Relaxed structures: Fm-3m MgO(100) on P-3m1 CaO2H2(0001)

6 cells of MgO(100) on 5 of CaO2H2(0001), with [01-1] along [1-100]; the film is strained by +4.6% and +0.6% in the plane and −1.2% along its normal. The learned potential PET-MAD placed the film on the substrate, for up to three pairs of terminations. DFT then relaxed up to 6 Å on each side of the interface, with the rest of the substrate held and the rest of the film rigid, and the same atoms of each slab alone.

The interface (20 Ca, 40 H, 54 Mg and 94 O atoms), relaxed in r2SCAN+rVV10:
208
Lattice="0 6.1879 0 -8.9315 -3.094 0 0 0 50.4" pbc="T T F"
H -7.137 -2.073 7.048
H -8.923 1.021 7.048
H -5.351 1.021 7.048
H -1.778 1.021 7.048
H -3.564 4.114 7.048
O -7.141 -2.071 8.005
O -8.928 1.023 8.005
O -5.355 1.023 8.005
O -1.782 1.023 8.005
O -3.569 4.117 8.005
Ca -7.14 -0.009 9.139
Ca -3.567 -0.009 9.139
Ca -8.926 3.085 9.139
Ca -5.354 3.085 9.139
Ca -1.781 3.085 9.139
O -8.926 -1.039 10.289
O -5.354 -1.039 10.289
O -7.14 2.055 10.289
O -3.567 2.055 10.289
O -1.781 5.149 10.289
H -5.359 -1.042 11.25
H -7.145 2.052 11.25
H -3.573 2.052 11.25
H 0 2.052 11.25
H -1.786 5.146 11.25
H -7.147 -2.063 11.83
H -5.361 1.031 11.83
H -1.788 1.031 11.83
H -3.575 4.125 11.83
H -0.002 4.125 11.83
O -7.145 -2.063 12.792
O -5.359 1.031 12.792
O -1.786 1.031 12.792
O -3.573 4.125 12.792
O 0 4.125 12.792
Ca -7.145 0 13.941
Ca -3.573 0 13.941
Ca 0 0 13.941
Ca -5.359 3.094 13.941
Ca -1.786 3.094 13.941
O -5.359 -1.031 15.09
O -7.145 2.063 15.09
O -3.573 2.063 15.09
O 0 2.063 15.09
O -1.786 5.157 15.09
H -5.359 -1.031 16.057
H -7.145 2.063 16.057
H -3.573 2.063 16.057
H 0 2.063 16.057
H -1.786 5.157 16.057
H -7.145 -2.063 16.554
H -5.359 1.031 16.554
H -1.786 1.031 16.554
H -3.573 4.125 16.554
H 0 4.125 16.554
O -7.145 -2.063 17.521
O -5.359 1.031 17.521
O -1.786 1.031 17.521
O -3.573 4.125 17.521
O 0 4.125 17.521
Ca -7.145 0 18.67
Ca -3.573 0 18.67
Ca 0 0 18.67
Ca -5.359 3.094 18.67
Ca -1.786 3.094 18.67
O -5.359 -1.031 19.819
O -7.145 2.063 19.819
O -3.573 2.063 19.819
O 0 2.063 19.819
O -1.786 5.157 19.819
H -5.465 -1.078 20.776
H -7.017 2.038 20.774
H -0.129 2.041 20.774
H -3.575 2.214 20.771
H -1.688 5.112 20.777
H -7.253 -2.043 21.243
H -8.837 1.053 21.243
H -5.137 0.923 21.376
H -2.019 0.926 21.375
H -3.581 4.452 21.39
O -7.144 -2.025 22.201
O -0.013 4.163 22.201
O -5.318 1.031 22.316
O -1.84 1.031 22.316
O -3.579 4.233 22.329
Ca -8.928 -3.057 23.337
Ca -7.162 0.037 23.337
Ca -5.373 3.128 23.341
Ca -1.785 3.129 23.341
Ca -3.579 0.02 23.708
O -8.86 -1.053 24.526
O -7.23 2.041 24.525
O -3.579 2.159 24.499
O -5.451 -1.098 24.656
O -1.708 5.09 24.656
H -5.967 -0.562 25.317
H -6.888 2.564 25.302
H -0.271 2.564 25.302
H -1.192 5.626 25.317
H -3.579 2.638 25.377
Mg -8.043 -1.599 26.793
Mg -5.036 -1.587 26.805
O -6.571 -0.015 26.811
O -3.579 0.007 26.838
O -0.588 -0.014 26.811
Mg -8.048 1.495 26.793
O -6.525 3.07 26.827
O -0.634 3.07 26.826
Mg -2.123 4.601 26.805
Mg -5.058 1.497 26.891
Mg -2.101 1.497 26.891
O -3.58 3.09 26.88
O -8.045 -1.578 28.887
O -5.07 -1.569 28.902
Mg -6.564 -0.038 28.898
Mg -3.579 -0.036 28.912
Mg -0.595 -0.038 28.898
O -8.046 1.516 28.887
O -5.072 1.52 28.918
O -2.087 1.52 28.918
Mg -6.558 3.07 28.899
Mg -3.579 3.08 28.929
Mg -0.601 3.07 28.899
O -2.089 4.619 28.902
Mg -8.047 -1.576 30.972
Mg -5.072 -1.572 30.977
O -6.56 -0.029 30.971
O -3.579 -0.028 30.977
O -0.599 -0.029 30.971
Mg -8.044 1.518 30.972
Mg -5.071 1.518 30.978
Mg -2.088 1.518 30.978
O -6.559 3.067 30.971
O -3.579 3.069 30.978
O -0.6 3.067 30.971
Mg -2.087 4.616 30.977
O -8.045 -1.575 33.044
O -5.068 -1.575 33.044
Mg -6.557 -0.028 33.044
Mg -3.579 -0.028 33.044
Mg -0.602 -0.028 33.044
O -8.045 1.519 33.044
O -5.068 1.519 33.044
O -2.091 1.519 33.044
Mg -6.557 3.066 33.044
Mg -3.579 3.066 33.044
Mg -0.602 3.066 33.044
O -2.091 4.613 33.044
Mg -8.045 -1.575 35.112
Mg -5.068 -1.575 35.112
O -6.557 -0.028 35.112
O -3.579 -0.028 35.112
O -0.602 -0.028 35.112
Mg -8.045 1.519 35.112
Mg -5.068 1.519 35.112
Mg -2.091 1.519 35.112
O -6.557 3.066 35.112
O -3.579 3.066 35.112
O -0.602 3.066 35.112
Mg -2.091 4.613 35.112
O -8.045 -1.575 37.179
O -5.068 -1.575 37.179
Mg -6.557 -0.028 37.179
Mg -3.579 -0.028 37.179
Mg -0.602 -0.028 37.179
O -8.045 1.519 37.179
O -5.068 1.519 37.179
O -2.091 1.519 37.179
Mg -6.557 3.066 37.179
Mg -3.579 3.066 37.179
Mg -0.602 3.066 37.179
O -2.091 4.613 37.179
Mg -8.048 -1.575 39.249
Mg -5.071 -1.575 39.249
O -6.559 -0.029 39.235
O -3.582 -0.028 39.235
O -0.604 -0.029 39.235
Mg -8.048 1.519 39.249
Mg -5.071 1.519 39.249
Mg -2.094 1.519 39.249
O -6.559 3.065 39.235
O -3.582 3.065 39.235
O -0.604 3.066 39.235
Mg -2.094 4.613 39.249
O -8.048 -1.576 41.3
O -5.071 -1.575 41.3
Mg -6.558 -0.027 41.318
Mg -3.581 -0.027 41.318
Mg -0.604 -0.027 41.318
O -8.048 1.518 41.3
O -5.071 1.518 41.3
O -2.094 1.518 41.3
Mg -6.558 3.067 41.318
Mg -3.581 3.067 41.318
Mg -0.604 3.067 41.318
O -2.094 4.612 41.3
Mg -8.047 -1.575 43.377
Mg -5.07 -1.575 43.377
O -6.559 -0.028 43.4
O -3.582 -0.028 43.4
O -0.604 -0.028 43.4
Mg -8.047 1.519 43.377
Mg -5.07 1.519 43.377
Mg -2.093 1.519 43.377
O -6.559 3.066 43.4
O -3.582 3.066 43.4
O -0.604 3.066 43.4
Mg -2.093 4.613 43.377

The strained slab of Fm-3m MgO(100) alone (54 Mg and 54 O atoms), relaxed in r2SCAN+rVV10:
108
Lattice="0 6.1879 0 -8.9315 -3.094 0 0 0 30.24" pbc="T T F"
O -6.554 -0.016 6.818
O -3.577 -0.016 6.818
O -0.6 -0.016 6.818
O -6.554 3.078 6.818
O -3.577 3.078 6.818
O -0.6 3.078 6.818
Mg -8.043 -1.563 6.862
Mg -5.066 -1.563 6.862
Mg -8.043 1.531 6.862
Mg -5.066 1.531 6.862
Mg -2.089 1.531 6.862
Mg -2.089 4.625 6.862
O -8.043 -1.563 8.916
O -5.066 -1.563 8.916
Mg -6.554 -0.016 8.909
Mg -3.577 -0.016 8.909
Mg -0.6 -0.016 8.909
O -8.043 1.531 8.916
O -5.066 1.531 8.916
O -2.089 1.531 8.916
Mg -6.554 3.078 8.909
Mg -3.577 3.078 8.909
Mg -0.6 3.078 8.909
O -2.089 4.625 8.916
Mg -8.043 -1.563 10.984
Mg -5.066 -1.563 10.984
O -6.554 -0.016 10.982
O -3.577 -0.016 10.982
O -0.6 -0.016 10.982
Mg -8.043 1.531 10.984
Mg -5.066 1.531 10.984
Mg -2.089 1.531 10.984
O -6.554 3.078 10.982
O -3.577 3.078 10.982
O -0.6 3.078 10.982
Mg -2.089 4.625 10.984
O -8.043 -1.563 13.053
O -5.066 -1.563 13.053
Mg -6.554 -0.016 13.053
Mg -3.577 -0.016 13.053
Mg -0.6 -0.016 13.053
O -8.043 1.531 13.053
O -5.066 1.531 13.053
O -2.088 1.531 13.053
Mg -6.554 3.078 13.053
Mg -3.577 3.078 13.053
Mg -0.6 3.078 13.053
O -2.088 4.625 13.053
Mg -8.043 -1.563 15.12
Mg -5.066 -1.563 15.12
O -6.554 -0.016 15.12
O -3.577 -0.016 15.12
O -0.6 -0.016 15.12
Mg -8.043 1.531 15.12
Mg -5.066 1.531 15.12
Mg -2.088 1.531 15.12
O -6.554 3.078 15.12
O -3.577 3.078 15.12
O -0.6 3.078 15.12
Mg -2.088 4.625 15.12
O -8.043 -1.563 17.188
O -5.066 -1.563 17.188
Mg -6.554 -0.016 17.188
Mg -3.577 -0.016 17.188
Mg -0.6 -0.016 17.188
O -8.043 1.531 17.188
O -5.066 1.531 17.188
O -2.088 1.531 17.188
Mg -6.554 3.078 17.188
Mg -3.577 3.078 17.188
Mg -0.6 3.078 17.188
O -2.088 4.625 17.188
O -6.556 -0.017 19.243
O -3.579 -0.017 19.243
O -0.602 -0.017 19.243
O -6.556 3.077 19.243
O -3.579 3.077 19.243
O -0.602 3.077 19.243
Mg -8.046 -1.563 19.258
Mg -5.069 -1.563 19.258
Mg -8.046 1.531 19.258
Mg -5.069 1.531 19.258
Mg -2.092 1.531 19.258
Mg -2.092 4.625 19.258
O -8.046 -1.564 21.309
O -5.069 -1.564 21.309
Mg -6.556 -0.015 21.326
Mg -3.579 -0.015 21.326
Mg -0.601 -0.015 21.326
O -8.046 1.53 21.309
O -5.069 1.53 21.309
O -2.092 1.53 21.309
Mg -6.556 3.079 21.326
Mg -3.579 3.079 21.326
Mg -0.601 3.079 21.326
O -2.092 4.624 21.309
Mg -8.045 -1.563 23.385
Mg -5.068 -1.563 23.385
O -6.556 -0.016 23.408
O -3.579 -0.016 23.408
O -0.602 -0.016 23.408
Mg -8.045 1.531 23.385
Mg -5.068 1.531 23.385
Mg -2.091 1.531 23.385
O -6.556 3.078 23.408
O -3.579 3.078 23.408
O -0.602 3.078 23.408
Mg -2.091 4.625 23.385
